Relaxed structures: NiAs on InGaAs2(110)

The contact is strained to fit the semiconductor's face, in one or more orientations, and the learned potential PET-MAD chose the terminations. DFT then relaxed each cell, with the semiconductor's middle held.

A periodic cell with two interfaces (As71Ga18In21Ni40), relaxed in r2SCAN:
150
Lattice="4.1541 5.9201 0 -8.3083 5.9201 0 4.569 -1.1221 40.7097" pbc="T T T"
Ga -4.154 5.92 1.038
Ga 0 5.92 1.038
Ga 4.154 5.92 1.038
As -6.231 7.283 1.038
As -2.077 7.283 1.038
As 2.077 7.283 1.038
In -2.077 2.96 3.116
In 2.077 2.96 3.116
As -4.154 4.557 3.116
As 0 4.557 3.116
In -2.077 8.88 3.116
As -4.154 10.477 3.116
Ga -4.154 5.92 5.193
Ga 0 5.92 5.193
Ga 4.154 5.92 5.193
As -6.231 7.283 5.193
As -2.077 7.283 5.193
As 2.077 7.283 5.193
In -2.068 9.012 7.136
As -4.066 4.535 7.193
In 2.04 2.959 7.276
As -0.017 4.554 7.323
As 4.106 4.569 7.271
In -2.034 2.859 7.38
Ga -4.104 6.063 9.092
As -2.005 7.36 9.105
As 2.021 1.3 9.295
Ga -0.014 5.936 9.414
Ga 4.175 5.753 9.469
As 2.113 7.232 9.566
In -1.652 8.91 11.126
As -4.088 5.037 11.272
As 4.241 4.239 11.508
In 2.737 2.048 11.703
In -2.553 2.467 11.953
As -0.494 5.526 11.958
Ni -2.512 4.861 13.016
Ni -0.706 7.556 13.196
Ni -0.358 3.59 13.322
Ni -4.798 6.029 13.283
Ni 1.309 6.049 13.409
Ni -2.65 9.277 13.436
Ni 3.777 5.108 13.589
Ni 1.337 1.708 13.779
As 3.285 7.262 14.084
As 1.793 3.925 14.174
As -2.849 7.061 14.167
As -0.514 9.802 14.207
As -1.69 4.108 15.195
As -5.619 6.769 15.343
As 0.334 7.011 15.288
As 4.645 3.989 15.399
Ni 0.455 4.778 16.146
Ni 4.574 6.288 16.107
Ni 2.515 3.215 16.34
Ni -1.703 6.251 16.299
Ni 2.452 7.74 16.285
Ni 0.429 9.224 16.295
Ni -3.702 7.708 16.41
Ni -1.657 10.61 16.517
As 2.507 5.497 17.242
As 0.387 2.567 17.253
As -3.707 5.468 17.351
As -1.595 8.404 17.359
As -0.548 5.438 18.309
As 3.544 2.525 18.414
As 5.496 5.586 18.351
As 1.437 8.473 18.365
Ni 1.471 6.269 19.349
Ni 1.461 1.853 19.375
Ni -0.633 3.256 19.373
Ni 3.483 4.737 19.376
Ni -2.657 4.769 19.387
Ni -4.811 6.183 19.374
Ni -0.622 7.663 19.408
Ni -2.658 9.252 19.369
As 1.374 4.087 20.399
As -2.71 6.983 20.382
As 3.541 6.966 20.383
As -0.546 9.873 20.413
As 2.479 1.048 21.423
As 4.572 4.021 21.42
As -1.652 4.024 21.497
As 0.413 6.974 21.497
Ni 2.503 3.242 22.337
Ni -3.746 7.736 22.412
Ni 2.515 7.677 22.44
Ni -1.677 10.693 22.354
Ni 4.584 6.212 22.451
Ni -1.689 6.269 22.462
Ni 0.426 4.786 22.574
Ni 0.43 9.185 22.553
As 0.485 2.519 23.409
As -3.834 5.529 23.423
As 2.603 5.356 23.482
As -1.729 8.567 23.503
As 3.648 2.411 24.546
As 5.45 5.613 24.641
As -0.843 5.694 24.627
As 1.689 8.279 24.622
Ni -0.527 3.463 25.296
Ni -2.815 4.571 25.293
Ni 1.334 6.032 25.284
Ni -0.454 7.975 25.374
Ni 3.48 0.186 25.511
Ni 1.448 1.93 25.49
Ni 3.404 4.563 25.649
Ni 5.769 3.443 25.665
As 1.269 4.048 26.681
In -2.52 6.932 26.678
In 3.409 7.007 26.682
As -0.449 9.98 26.729
As 4.414 3.599 27.549
In 2.706 1.531 27.611
Ga 0.619 4.899 29.046
As -1.714 5.979 29.036
Ga -3.837 4.604 29.221
As 2.6 6.413 29.214
Ga 4.513 4.907 29.583
As 2.509 0.135 29.705
In -1.7 7.6 31.19
As 0.459 3.588 31.256
As 0.359 9.246 31.346
In 2.561 7.874 31.366
As 4.606 3.394 31.487
In 2.46 1.948 31.552
Ga -3.756 4.76 33.41
Ga 0.426 4.836 33.417
As -1.686 6.151 33.393
As 2.527 6.198 33.405
As 2.493 0.224 33.503
Ga 4.582 4.805 33.492
In 2.492 1.838 35.517
As 0.415 3.435 35.517
As 4.569 3.435 35.517
In -1.662 7.758 35.517
In 2.492 7.758 35.517
As 0.415 9.355 35.517
As 2.492 0.241 37.594
Ga -3.739 4.798 37.594
Ga 0.415 4.798 37.594
Ga 4.569 4.798 37.594
As -1.662 6.161 37.594
As 2.492 6.161 37.594
In 2.492 1.838 39.671
As 0.415 3.435 39.671
As 4.569 3.435 39.671
In -1.662 7.758 39.671
In 2.492 7.758 39.671
As 0.415 9.355 39.671
